Relaxed structures: CrNb on amorphous HfO2

The learned potential PET-MAD made the oxide and the electrode by melting and quenching. DFT then relaxed the atoms toward forces of 0.1 eV/Å.

A periodic stack of oxide and electrode (Cr41Hf42Nb40O84), relaxed in r2SCAN:
207
Lattice="10.5 0 0 0 10.5 0 0 0 26.3619" pbc="T T T"
O 3.787 1.302 0.018
Hf 8.727 0.593 0.11
O 8.802 2.691 0.156
O 10.475 9.928 0.281
Hf 3.925 5.507 0.37
Hf 5.419 0.181 0.528
O 7.345 9.695 0.859
Hf 6.912 6.61 1.098
O 0.179 7.594 1.089
O 1.177 2.006 1.166
O 0.633 4.489 1.625
O 5.641 5.351 1.749
O 4.702 9.317 1.726
O 3.411 4.093 1.803
O 2.058 9.782 1.808
O 3.369 6.694 1.954
O 9.024 0.539 2.307
O 6.1 1.111 2.273
Hf 0.105 9.398 2.313
O 8.506 6 2.391
Hf 10.48 6.146 2.413
Hf 1.958 3.096 2.755
O 6.664 7.746 2.8
Hf 3.318 8.508 2.935
Hf 7.168 9.678 2.929
O 8.964 8.529 3.216
O 2.965 1.476 3.428
Hf 4.387 5.293 3.433
O 1.174 7.713 3.364
Hf 4.907 1.516 3.84
O 0.451 0.051 4
O 0.222 2.979 3.99
O 5.3 3.475 3.976
Hf 9.419 1.395 4.147
O 2.628 4.461 4.219
O 5.472 10.036 4.208
Hf 8.089 6.916 4.344
O 10.187 5.827 4.382
O 6.276 5.737 4.518
O 3.982 7.065 4.453
O 2.641 9.284 4.753
O 8.055 0.018 4.929
O 8.288 2.962 4.975
Hf 1.161 7.641 5.412
Hf 1.873 0.461 5.527
Hf 9.825 4.212 5.503
Hf 6.523 3.882 5.629
O 6.923 8.094 5.561
O 5.83 1.667 5.73
O 9.651 7.897 5.657
O 3.053 2.133 5.847
O 8.189 5.357 5.967
O 10.328 1.119 6.121
Hf 5.285 6.981 6.093
Hf 6.196 10.091 6.145
O 4.574 4.99 6.174
Hf 2.722 4.095 6.284
O 1.65 6.015 6.404
Hf 9.425 9.727 6.483
O 0.98 9.335 6.606
O 0.743 3.581 6.746
O 4.683 8.782 6.689
Nb 4.46 1.802 7.482
O 7.675 9.818 7.637
Nb 7.968 5.836 8.015
Nb 0.205 2.072 8.244
Nb 5.065 4.548 8.275
Nb 0.853 5.149 8.324
Nb 3.913 9.572 8.381
Cr 1.137 9.765 8.519
Cr 6.535 0.314 9.056
Nb 7.064 3.089 9.098
Cr 7.465 8.257 9.084
Cr 9.003 10.385 9.074
Cr 2.312 1.419 9.198
Cr 2.78 3.611 9.409
Cr 5.798 7.077 9.392
Cr 9.309 4.616 9.63
Cr 4.804 1.669 9.738
Cr 1.815 8.352 9.69
Nb 3.392 6.307 9.841
Nb 9.756 7.845 10.004
Cr 8.826 1.733 10.129
Cr 5.557 9.395 10.318
Cr 7.103 5.6 10.467
Cr 1.073 5.92 10.539
Nb 0.386 0.126 10.88
Nb 0.542 3.164 10.994
Nb 5.008 4.026 11.236
Cr 8.174 9.968 11.165
Nb 3.287 10.195 11.218
Nb 6.457 1.27 11.606
Cr 2.846 2.394 11.677
Nb 8.142 3.529 11.827
Nb 7.441 7.899 11.986
Nb 4.484 7.079 12.181
Nb 9.645 5.966 12.261
Nb 1.494 7.996 12.363
Nb 2.198 5.026 12.452
Cr 5.572 9.693 12.737
Cr 9.46 1.394 12.787
Cr 1.5 0.279 13.141
Nb 6.755 5.531 13.13
Cr 9.91 9.027 13.103
Cr 3.998 1.451 13.166
Cr 10.294 3.882 13.518
Cr 3.585 9.201 13.65
Nb 6.408 2.56 13.928
Nb 4.225 4.478 13.962
Nb 7.844 10.235 14.174
Nb 1.697 2.697 14.31
Cr 5.571 7.45 14.453
Cr 3.017 6.821 14.558
Cr 8.729 4.544 14.731
Cr 8.72 2.269 14.829
Nb 8.317 7.209 14.8
Cr 5.216 0.159 14.872
Cr 0.075 0.686 14.995
Nb 0.521 6.318 15.004
Cr 1.503 8.839 14.972
Cr 2.672 0.39 15.143
Cr 9.695 9.171 15.533
Cr 4.106 2.384 15.684
Nb 6.44 4.72 15.768
Cr 4.121 8.808 16.002
Cr 10.416 3.481 16.184
Cr 6.651 1.412 16.319
Nb 2.635 4.496 16.366
Cr 4.642 6.224 16.49
Cr 6.664 9.769 16.531
Cr 6.574 7.482 16.718
Cr 8.809 5.71 17.044
Cr 1.499 9.816 17.134
Nb 9.125 0.543 17.198
Nb 2.421 7.386 17.192
Nb 4.083 0.427 17.385
Nb 1.291 1.78 17.382
Nb 8.312 3.333 17.442
Nb 10.072 7.901 17.472
Nb 5.176 3.26 17.727
Nb 0.495 5.334 18.046
Nb 6.826 5.801 18.522
Nb 5.104 8.228 18.465
Nb 3.86 5.401 18.803
O 4.931 1.44 19.009
O 8.816 0.198 19.327
Hf 6.788 0.454 19.295
O 0.794 1.715 19.566
Hf 0.211 10.327 20
O 0.543 5.075 20.118
O 6.084 9.233 20.061
O 7.559 6.717 20.232
Hf 1.571 3.347 20.447
Hf 4.764 2.806 20.508
O 4.809 6.859 20.483
O 3.315 4.448 20.601
O 6.743 1.999 20.729
Hf 9.445 6.159 20.876
O 1.989 9.763 20.963
O 3.058 1.934 21.093
O 10.195 8.271 21.148
O 8.778 4.323 21.27
Hf 6.488 7.854 21.528
O 5.692 4.31 21.6
Hf 1.582 8.079 22.024
Hf 7.371 3.374 22.102
Hf 4.286 5.673 22.082
O 10.171 0.292 22.161
Hf 3.232 0.285 22.308
O 5.131 0.427 22.338
O 0.998 3.233 22.387
O 2.396 6.294 22.396
O 7.34 9.513 22.446
O 8.207 7.096 22.645
O 10.466 5.988 22.76
O 3.281 8.829 22.981
O 5.293 7.12 23.134
Hf 9.182 8.946 23.182
O 8.223 1.976 23.311
Hf 10.243 1.899 23.358
O 3.498 4.229 23.381
Hf 6.616 0.497 23.748
Hf 1.495 4.896 23.729
O 0.724 8.674 23.675
O 7.426 4.551 23.797
O 5.743 2.457 23.869
O 2.691 1.202 23.983
O 10.045 3.837 24.332
Hf 8.983 5.839 24.261
O 8.547 10.309 24.585
Hf 3.865 2.741 24.707
Hf 4.191 8.115 24.703
O 9.29 7.751 24.915
O 5.41 9.756 24.968
O 0.326 1.468 25.209
O 2.808 6.55 25.223
Hf 7.036 3.486 25.447
O 0.378 5.786 25.368
O 2.159 3.748 25.457
Hf 0.826 7.784 25.58
O 2.537 9.09 25.629
O 6.818 1.365 25.804
O 5.115 3.989 25.877
O 7.875 5.362 26.1
O 5.31 7.009 26.117
Hf 1.89 0.413 26.337
Hf 0.243 3.419 26.278

A periodic stack of oxide and electrode (Cr41Hf42Nb40O84), relaxed in r2SCAN:
207
Lattice="10.5 0 0 0 10.5 0 0 0 26.3118" pbc="T T T"
O 6.61 8.872 0.037
O 0.506 1.175 0.09
O 9.202 7.892 0.178
Hf 7.404 0.227 0.27
Hf 5.16 3.238 0.263
O 4.017 1.459 0.616
O 6.89 2.129 0.708
Hf 2.36 7.437 0.701
O 0.899 5.801 0.81
O 3.627 9.099 0.908
O 3.497 3.778 1.419
O 9.071 10.315 1.423
O 6.679 6.837 1.682
Hf 5.366 8.453 1.711
O 3.942 6.732 1.773
O 1.849 0.447 1.872
O 9.354 3.248 1.914
O 1.2 8.478 1.934
Hf 10.319 1.364 2.045
O 5.835 4.116 2.024
O 6.26 10.323 1.973
Hf 9.649 8.274 2.17
Hf 3.08 1.966 2.415
Hf 0.106 4.792 2.45
O 9.208 6.276 2.501
O 1.218 2.86 2.852
Hf 7.361 3.01 2.866
Hf 4.06 5.061 2.87
O 2.018 5.466 3.339
O 8.056 8.561 3.291
O 8.53 1.383 3.602
Hf 1.786 9.602 3.55
Hf 7.363 6.499 3.663
O 0.211 0.254 3.784
O 5.539 8.475 3.761
Hf 7.073 10.352 3.838
O 3.402 0.49 3.851
O 6.021 1.884 3.927
O 3.589 3.164 4.068
O 7.87 4.5 4.06
O 0.267 8.029 4.05
O 5.459 5.71 4.19
O 0.049 4.842 4.597
O 2.805 8.188 4.689
Hf 1.75 3.712 4.951
Hf 1.399 6.722 5.044
Hf 4.508 1.507 5.4
O 5.811 10.399 5.418
O 8.069 6.84 5.477
Hf 9.752 0.905 5.601
Hf 4.547 8.774 5.606
O 8.223 9.976 5.557
O 1.022 2.023 5.702
O 2.919 5.281 5.735
Hf 8.93 4.855 6.23
Hf 5.164 5.17 6.168
O 0.189 9.662 6.28
O 9.069 2.743 6.357
O 10.391 6.672 6.397
O 3.464 10.374 6.356
O 4.515 3.253 6.543
O 4.998 7.137 6.578
Hf 9.046 8.324 6.579
O 6.981 4.713 6.829
Cr 6.879 0.004 7.124
Nb 0.592 2.956 7.627
Nb 2.803 4.538 7.84
Nb 1.198 9.887 8.053
Nb 8.213 2.01 8.335
Nb 0.489 6.241 8.32
Nb 5.252 2.433 8.351
Cr 6.596 8.888 8.361
Nb 4.086 10.421 8.351
Nb 4.634 6.863 8.673
Nb 6.853 5.232 8.912
Cr 8.736 9.939 8.934
Cr 2.262 7.947 9.219
Cr 2.526 2.033 9.27
Cr 8.737 7.165 9.322
Nb 9.316 4.311 9.544
Cr 6.394 0.202 9.659
Nb 0.089 1.179 9.773
Cr 10.381 8.686 9.99
Cr 1.265 3.942 10.149
Cr 2.723 6.051 10.104
Cr 3.832 3.764 10.287
Cr 2.162 10.223 10.484
Cr 4.235 1.239 10.679
Nb 4.54 8.728 10.747
Nb 6.631 2.867 10.773
Cr 0.272 6.063 10.784
Cr 7.396 8.344 10.754
Cr 8.426 0.106 11.041
Nb 5.096 5.577 11.543
Nb 7.945 5.561 11.685
Nb 9.313 2.678 11.835
Nb 1.867 2.255 12.033
Nb 1.817 7.788 12.019
Cr 9.398 7.758 11.982
Nb 6.029 0.223 12.191
Cr 2.712 5.113 12.321
Cr 4.234 2.884 12.459
Cr 6.362 7.509 12.507
Nb 0.191 10.21 12.524
Nb 3.258 10.395 12.894
Nb 0.169 5.046 13.048
Cr 8.347 1.147 13.428
Nb 8.013 9.091 13.597
Nb 6.493 3.059 13.654
Nb 4.203 7.964 13.66
Cr 10.436 2.243 14.095
Cr 10.294 7.647 14.308
Nb 8.034 6.299 14.434
Nb 4.584 5.429 14.495
Cr 1.895 6.34 14.475
Cr 1.699 8.863 14.51
Cr 4.148 1.906 14.591
Nb 2.252 3.599 14.638
Cr 1.864 0.883 14.818
Cr 8.659 3.604 14.83
Nb 5.986 10.47 14.866
Cr 10.223 10.158 15.241
Cr 8.378 0.932 15.705
Cr 6.793 4.483 15.748
Cr 3.71 9.838 15.74
Cr 5.797 7.91 15.914
Nb 0.105 4.816 15.991
Cr 3.072 7.366 16.141
Cr 0.077 2.01 16.182
Cr 6.437 2.217 16.433
Cr 4.516 3.423 16.374
Nb 8.346 8.68 16.355
Nb 0.525 7.581 16.716
Cr 2.783 5.257 16.82
Cr 5.137 6.009 16.934
Cr 4.146 1.143 17.084
Nb 1.74 10.128 17.077
Nb 8.078 5.95 17.184
Nb 2 2.579 17.514
Nb 8.524 3.173 17.585
Nb 6.316 10.364 17.588
Nb 9.694 0.322 17.896
Nb 4.319 8.478 17.953
Nb 5.803 4.003 18.459
Cr 5.916 6.54 18.89
O 9.165 1.975 19.196
O 7.07 10.376 19.521
O 1.779 2.419 19.611
Hf 3.591 1.563 19.962
O 5.364 2.595 20.019
O 4.605 7.853 20.034
Hf 8.213 5.051 20.099
Hf 7.36 1.788 20.176
O 0.299 0.104 20.256
O 4.991 5.179 20.334
O 2.051 5.655 20.468
O 7.197 6.763 20.496
O 10.088 4.237 20.63
Hf 0.067 2.146 20.746
Hf 5.591 9.581 20.701
O 3.802 10.352 20.83
O 9.787 7.354 20.981
Hf 3.638 6.485 21.193
O 7.339 3.686 21.293
Hf 0.207 9.131 21.524
Hf 0.468 5.791 21.607
O 8.804 1.451 21.694
O 6.281 0.823 21.767
Hf 5.311 3.744 21.81
O 1.832 7.856 21.837
O 3.628 2.515 21.925
Hf 7.945 7.377 22.235
O 6.237 8.657 22.406
O 0.841 2.284 22.602
O 3.757 4.887 22.643
O 8.846 5.567 22.598
O 8.975 9.127 22.613
O 6.204 5.535 23.039
O 4.057 7.399 23.146
O 1.29 4.963 23.222
Hf 7.49 1.248 23.312
O 0.764 9.794 23.406
O 6.302 2.893 23.548
Hf 2.511 3.229 23.468
Hf 2.251 8.233 23.839
Hf 7.744 4.404 23.902
O 0.238 7.21 23.94
O 8.823 2.707 24.082
O 7.781 7.756 24.334
Hf 5.557 8.862 24.336
Hf 4.613 5.664 24.364
Hf 0.094 1.705 24.51
O 2.286 1.473 24.566
Hf 9.691 8.813 24.638
O 3.671 9.57 24.58
O 6.365 0.217 24.689
O 8.935 0.258 24.882
O 3.906 3.835 24.995
O 0.748 3.517 25.113
Hf 0.45 5.451 25.109
O 2.566 6.547 25.155
O 8.899 5.372 25.371
O 5.358 7.162 25.467
O 6.341 4.829 25.573
O 1.379 8.901 25.697
Hf 2.533 0.195 26.091
Hf 7.408 6.743 26.107

A periodic stack of oxide and electrode (Cr41Hf42Nb40O84), relaxed in r2SCAN:
207
Lattice="10.5 0 0 0 10.5 0 0 0 25.3589" pbc="T T T"
O 6.329 0.893 0.021
O 1.105 0.614 0.13
Hf 0.933 4.416 0.392
O 7.603 2.982 0.699
Hf 5.986 9.54 0.747
O 9.85 5.911 1.029
O 1.921 6.202 1.009
O 7.197 5.6 1.14
O 4.592 2.719 1.248
O 10.15 3.051 1.295
O 4.06 0.05 1.396
O 4.447 6.267 1.365
O 7.384 8.056 1.448
O 2.037 8.983 1.359
Hf 10.232 0.873 1.548
O 9.807 9.293 1.516
Hf 0.517 7.643 1.782
Hf 6.428 1.868 1.87
O 2.246 3.833 1.887
Hf 8.54 4.318 1.975
O 7.202 0.017 2.201
O 5.191 8.576 2.549
O 1.426 1.129 2.643
Hf 6.107 6.639 2.574
Hf 3.276 2.252 2.837
Hf 3.036 5.583 2.846
Hf 3.386 9.256 2.856
O 8.011 2.522 3.131
Hf 8.398 9.11 3.157
O 2.241 7.556 3.287
O 9.682 0.339 3.61
O 6.836 4.834 3.555
O 9.503 4.926 3.638
O 10.133 7.842 3.564
O 5.3 1.888 3.65
O 3.951 3.95 3.721
O 7.464 7.457 4.018
O 3.349 0.332 4.107
O 4.65 6.327 4.067
O 1.545 5.418 4.261
Hf 1.041 0.69 4.674
O 1.929 2.641 4.771
O 7.378 10.296 4.832
Hf 8.327 1.67 4.937
Hf 5.526 3.878 4.943
Hf 0.284 4.03 4.997
Hf 8.208 5.825 5.064
Hf 1.09 7.329 5.118
Hf 5.189 0.482 5.327
O 1.479 9.328 5.297
O 10.222 1.992 5.548
O 5.005 8.972 5.712
O 6.5 2.221 5.816
O 8.735 3.878 5.782
O 9.96 6.401 5.891
O 6.413 5.495 6.006
O 2.829 6.928 6.135
Hf 4.841 6.975 6.093
O 3.902 1.587 6.38
O 4.223 4.281 6.521
Nb 7.905 9.589 6.78
Hf 2.587 3.063 6.905
O 0.877 4.284 6.878
Cr 9.929 0.914 7.322
Nb 1.019 9.621 7.384
Cr 9.327 7.322 7.537
Cr 5.395 9.289 7.687
Nb 9.311 3.531 7.823
Nb 7.076 1.539 7.908
Cr 6.87 5.706 7.926
Cr 2.675 7.126 7.978
Nb 4.217 1.1 8.394
Cr 6.958 7.818 8.544
Nb 4.741 4.564 8.605
Cr 9.206 9.86 8.83
Nb 1.175 5.146 8.896
Cr 4.618 7.141 8.899
Cr 0.395 7.782 9.055
Nb 1.042 1.417 9.186
Cr 8.878 6.033 9.184
Nb 3.052 9.297 9.337
Cr 7.519 4.088 9.482
Cr 6.273 10.258 9.514
Cr 5.895 2.446 9.889
Nb 2.918 3.255 10.132
Nb 8.796 1.315 10.243
Nb 10.127 3.738 10.582
Nb 3.042 6.526 10.671
Nb 8.202 8.369 10.674
Nb 6.319 6.039 10.805
Nb 0.638 9.413 10.922
Cr 0.051 6.675 11.015
Nb 5.137 8.739 11.195
Nb 3.732 0.89 11.305
Cr 7.538 3.469 11.697
Cr 8.779 5.878 11.881
Nb 6.671 0.794 11.963
Nb 0.998 1.537 12.098
Nb 5.164 3.588 12.159
Nb 1.536 4.849 12.251
Cr 2.802 9.116 12.378
Nb 9.041 10.122 12.858
Cr 9.171 1.951 13.054
Nb 4.243 6.325 13.144
Cr 1.483 7.419 13.123
Cr 9.463 7.824 13.214
Cr 3.097 3.042 13.297
Cr 9.465 3.967 13.315
Nb 6.635 8.284 13.37
Nb 7.087 5.504 13.769
Nb 4.835 0.6 13.923
Cr 0.821 9.437 13.882
Cr 7.204 2.838 13.971
Cr 2.501 0.598 14.072
Cr 0.94 2.984 14.332
Cr 2.588 4.898 14.631
Nb 10.302 5.856 14.562
Nb 3.343 8.566 14.871
Cr 0.141 0.921 14.974
Nb 7.291 0.613 15.141
Nb 5.231 3.554 15.118
Cr 4.871 6.446 15.458
Cr 8.053 7.245 15.55
Cr 9.084 9.527 15.481
Cr 9.285 2.463 15.551
Cr 2.642 2.24 15.682
Cr 0.23 8.048 15.671
Cr 8.279 4.466 15.806
Nb 6.086 8.717 16.165
Cr 0.787 4.136 16.35
Nb 1.989 6.619 16.647
Nb 4.411 0.674 16.687
Nb 1.597 10.052 16.722
Nb 3.625 4.535 16.924
Nb 6.63 5.85 17.013
Cr 3.65 8.731 17.226
Cr 1.001 2.398 17.349
Nb 6.864 2.53 17.362
Cr 8.579 8.518 17.439
Nb 9.693 6.206 17.544
Cr 9.059 3.678 17.616
Nb 9.153 0.813 17.795
Cr 7.077 10.137 17.907
O 0.545 10.386 18.535
O 1.168 6.38 18.654
O 3.864 4.359 18.948
O 6.397 6.131 19.103
Hf 4.045 2.278 19.2
O 9.433 4.733 19.241
O 9.416 7.827 19.202
Hf 0.973 8.354 19.235
O 1.469 2.612 19.261
O 6.155 2.895 19.306
Hf 0.974 4.564 19.58
Hf 7.434 4.518 19.817
Hf 4.446 9.641 19.838
O 6.623 9.884 19.769
O 9.139 1.136 19.932
Hf 7.385 7.873 19.901
O 2.876 0.687 20.159
Hf 4.193 6.088 20.172
O 2.97 7.946 20.177
Hf 0.608 0.891 20.438
Hf 7.169 1.396 20.603
O 5.415 7.8 20.706
O 5.074 1.192 20.759
O 1.101 9.521 20.84
O 2.564 5.14 20.958
O 5.491 5.075 21.256
O 8.099 5.964 21.302
O 7.534 3.263 21.49
O 0.219 4.439 21.496
O 0.657 7.229 21.645
O 7.519 8.581 21.864
O 1.443 2.085 21.999
O 4.21 9.61 22.072
Hf 3.432 1.085 22.176
Hf 2.187 8.374 22.23
O 10.012 0.24 22.294
O 3.757 3.03 22.531
Hf 9.875 6.019 22.539
O 7.346 0.751 22.595
Hf 1.968 4.109 22.636
Hf 6.778 4.853 22.732
O 3.809 7.081 22.755
Hf 5.563 8.238 22.798
O 1.999 10.31 23.137
Hf 8.625 9.606 23.2
Hf 0.356 1.413 23.736
O 9.477 2.801 23.717
O 9.36 7.768 23.847
O 6.086 3.359 23.914
O 0.815 5.341 23.866
O 8.425 5.298 23.891
O 6.165 6.511 23.854
O 3.877 1.055 24.218
Hf 7.719 2.033 24.208
O 3.395 4.836 24.347
O 2.03 8.084 24.309
O 7.002 8.881 24.389
O 1.728 2.955 24.476
Hf 4.227 2.989 24.613
O 9.102 0.516 24.822
Hf 3.459 6.74 24.905
O 4.515 8.627 24.873
Hf 7.888 6.908 25.035
Hf 2.759 9.964 25.058

A periodic stack of oxide and electrode (Cr41Hf42Nb40O84), relaxed in r2SCAN:
207
Lattice="10.5 0 0 0 10.5 0 0 0 25.8495" pbc="T T T"
Hf 5.641 4.572 0.065
O 9.39 0.552 0.17
Hf 2.939 2.046 0.202
O 4.262 0.407 0.346
O 1.028 1.586 0.549
Hf 7.312 7.486 0.522
Hf 3.519 7.252 0.596
O 8.668 2.994 0.951
O 1.744 6.215 1.012
O 9.237 6.516 0.965
O 6.935 0.149 1.06
O 5.365 8.003 1.156
O 6.91 5.573 1.549
O 4.242 5.583 1.647
O 0.583 9.53 1.569
O 5.575 3.181 1.671
O 2.94 3.215 1.861
O 3.054 8.652 1.938
Hf 9.053 9.769 1.906
Hf 7.253 2.001 1.971
Hf 9.013 4.798 2.012
Hf 4.92 9.883 1.98
O 7.7 8.332 2.413
Hf 2.263 5.063 2.63
O 0.306 3.952 2.66
O 3.175 0.573 2.752
O 8.617 0.905 3.02
O 5.784 1.015 3.241
Hf 5.65 5.315 3.209
O 7.698 3.738 3.254
Hf 1.731 9.7 3.293
Hf 4.137 2.319 3.405
O 9.12 6.068 3.679
O 9.787 9.16 3.797
O 4.94 9.156 3.899
O 3.747 5.905 4.061
O 0.787 0.797 4.191
O 1.291 5.832 4.205
Hf 0.639 2.772 4.292
O 2.618 3.493 4.325
Hf 8.106 7.754 4.312
O 5.435 3.713 4.398
O 6.243 6.805 4.388
Hf 9.114 0.336 5.004
O 2.283 8.606 4.964
O 9.34 2.42 5.116
Hf 4.193 7.745 5.136
O 7.511 9.509 5.105
O 4.08 1.36 5.203
Hf 5.707 0.063 5.296
Hf 7.375 3.322 5.286
Hf 10.152 5.694 5.482
O 7.222 1.359 5.753
O 0.711 3.965 5.934
Hf 2.6 5.04 5.858
O 8.284 4.95 5.891
O 9.374 7.532 6.041
O 4.845 9.102 6.481
O 10.123 10.117 6.597
O 4.133 6.284 6.653
O 1.253 6.42 6.684
Hf 0.844 8.5 6.966
Nb 4.069 2.189 7.076
Cr 6.551 2.078 7.598
Cr 7.892 4.69 7.788
Nb 5.173 4.852 7.866
Cr 8.908 7.092 7.907
Nb 4.408 10.285 8.138
Nb 9.226 2.644 8.273
Cr 0.329 6.097 8.45
Nb 9.276 0.021 8.507
Nb 2.089 1.507 9.193
Nb 2.917 4.299 9.166
Nb 4.004 7.497 9.246
Cr 6.821 0.941 9.47
Cr 4.72 2.458 9.492
Cr 6.906 3.554 9.479
Nb 6.744 9.052 9.611
Cr 9.067 5.092 9.697
Nb 1.826 9.37 9.651
Nb 6.949 6.41 9.827
Nb 9.652 8.206 9.849
Cr 1.688 6.667 10.137
Nb 0.604 3.703 10.235
Cr 0.024 0.633 10.495
Cr 8.743 2.174 10.716
Nb 4.213 10.408 10.889
Nb 4.673 5.226 11.028
Cr 8.359 10.428 11.352
Cr 3.236 2.626 11.544
Nb 6.069 2.194 11.55
Cr 5.258 7.935 11.681
Nb 10.182 6.086 11.771
Cr 1.929 0.821 11.917
Nb 7.924 4.397 11.995
Nb 2.713 7.785 11.993
Cr 7.863 7.936 11.964
Cr 6.35 10.116 12.392
Nb 0.136 8.859 12.518
Nb 2.206 4.898 12.608
Nb 0.295 2.755 12.681
Cr 6.312 6.27 12.902
Cr 9.747 0.537 13.119
Cr 4.435 1.491 13.478
Nb 5.017 3.985 13.468
Nb 3.955 9.562 13.586
Nb 7.706 2.112 13.806
Cr 8.223 9.582 13.804
Cr 4 6.72 13.87
Cr 8.776 6.962 13.871
Cr 6.279 8.112 14.05
Cr 2.681 2.651 14.135
Cr 9.508 4.587 14.126
Nb 1.528 0.41 14.448
Nb 0.986 6.646 14.633
Cr 7.324 5.056 14.729
Nb 6.19 0.048 15.175
Cr 0.879 4.145 15.214
Cr 10.07 8.832 15.202
Cr 10.299 2.142 15.273
Cr 3.121 4.845 15.338
Cr 2.36 8.622 15.347
Cr 5.38 5.84 15.506
Nb 5.346 2.892 15.863
Cr 4.797 8.386 15.887
Cr 8.465 3.495 16.039
Cr 3.824 0.414 16.067
Nb 7.672 7.974 16.134
Nb 8.919 0.331 16.28
Nb 9.429 5.943 16.608
Cr 3.145 6.816 16.645
Nb 2.329 2.606 16.813
Cr 1.216 0.208 16.889
Cr 10.12 2.579 17.324
Nb 0.638 8.219 17.371
Nb 6.993 4.66 17.594
Nb 1.22 5.285 17.624
Cr 4.777 1.402 17.84
Nb 3.996 4.641 17.805
Nb 5.994 9.724 17.893
Nb 5.687 6.925 18.002
Nb 3.285 9.046 17.989
O 8.802 1.173 18.243
Cr 2.579 0.945 18.494
O 10.422 8.735 19.299
Hf 10.244 0.217 19.38
O 7.178 3.921 19.538
Hf 7.348 1.899 19.635
O 0.801 5.026 19.717
O 3.664 4.689 19.858
O 5.228 1.731 19.961
Hf 10.259 6.86 20.028
O 3.462 8.685 20.018
O 6.131 9.671 19.95
O 5.484 6.696 20.087
Hf 3.408 6.683 20.218
O 8.318 7.506 20.325
O 2.674 1.038 20.444
O 9.417 2.388 20.408
O 8.46 0.011 20.519
Hf 3.663 2.876 20.623
Hf 7.19 5.712 20.646
Hf 4.368 10.276 20.819
Hf 0.048 3.811 21.113
O 1.422 7.171 21.237
O 0.364 0.485 21.363
O 9.274 5.379 21.363
Hf 7.353 8.929 21.393
O 7.131 1.808 21.739
O 1.907 3.151 21.915
Hf 9.066 1.158 22.278
O 4.437 3.798 22.337
O 6.966 4.438 22.256
O 3.811 6.725 22.337
O 6.922 7.049 22.322
O 5.383 9.217 22.407
O 2.756 9.622 22.445
Hf 1.898 1.003 22.545
O 4.142 1.241 22.52
O 9.741 3.35 22.984
Hf 2.153 7.736 23.013
O 8.297 9.84 22.984
Hf 6.004 2.684 23.157
Hf 8.43 4.995 23.55
Hf 5.466 7.249 23.627
Hf 3.017 4.386 23.711
O 0.198 0.91 23.787
O 9.374 6.7 23.804
O 1.674 5.907 23.938
Hf 4.417 10.213 24.1
O 8.349 1.718 24.153
O 5.989 0.927 24.271
O 2.5 0.459 24.561
O 1.783 3.137 24.634
O 3.709 8.252 24.596
O 6.914 3.715 24.67
O 1 8.364 24.679
O 4.296 5.768 24.838
O 6.298 8.773 24.768
O 6.802 6.166 24.869
Hf 7.678 10.409 24.885
O 4.305 3.222 24.951
Hf 10.023 2.539 25.153
O 9.834 4.58 25.248
Hf 0.103 6.516 25.291
Hf 0.706 10.233 25.481
O 8.735 8.796 25.845
